Relaxed crystal structures

TaTe5 (Cmcm), relaxed in vdW-DF3-opt2:
{"group": "Cmcm", "cell": {"a": 3.759, "b": 13.801, "c": 14.054}, "sites": [["Ta", "4c", 0, 0.1936, 0.25], ["Te", "4c", 0, 0.8511, 0.25], ["Te", "8f", 0, 0.3024, 0.0673], ["Te", "8f", 0, 0.4186, 0.6447]]}

HfSb (Cmcm), relaxed in vdW-DF3-opt2:
{"group": "Cmcm", "cell": {"a": 3.748, "b": 10.396, "c": 13.96}, "sites": [["Hf", "4c", 0, 0.1114, 0.25], ["Hf", "8f", 0, 0.4284, 0.1086], ["Sb", "4c", 0, 0.8244, 0.25], ["Sb", "8f", 0, 0.1421, 0.0495]]}

HfTe5 (Cmcm), relaxed in vdW-DF3-opt2:
{"group": "Cmcm", "cell": {"a": 3.98, "b": 14.523, "c": 13.708}, "sites": [["Hf", "4c", 0, 0.1857, 0.25], ["Te", "4c", 0, 0.8385, 0.25], ["Te", "8f", 0, 0.2922, 0.0659], ["Te", "8f", 0, 0.4283, 0.6479]]}

ZrBi (Cmcm), relaxed in vdW-DF3-opt2:
{"group": "Cmcm", "cell": {"a": 3.846, "b": 10.808, "c": 14.435}, "sites": [["Zr", "4c", 0, 0.1074, 0.25], ["Zr", "8f", 0, 0.4285, 0.1099], ["Bi", "4c", 0, 0.8219, 0.25], ["Bi", "8f", 0, 0.1413, 0.05]]}

ZrSb (Cmcm), relaxed in vdW-DF3-opt2:
{"group": "Cmcm", "cell": {"a": 3.794, "b": 10.465, "c": 14.116}, "sites": [["Zr", "4c", 0, 0.1187, 0.25], ["Zr", "8f", 0, 0.4282, 0.1083], ["Sb", "4c", 0, 0.8305, 0.25], ["Sb", "8f", 0, 0.1421, 0.0493]]}

HfBi (Cmcm), relaxed in vdW-DF3-opt2:
{"group": "Cmcm", "cell": {"a": 3.785, "b": 10.797, "c": 14.31}, "sites": [["Hf", "4c", 0, 0.0951, 0.25], ["Hf", "8f", 0, 0.4281, 0.111], ["Bi", "4c", 0, 0.8121, 0.25], ["Bi", "8f", 0, 0.1409, 0.0503]]}
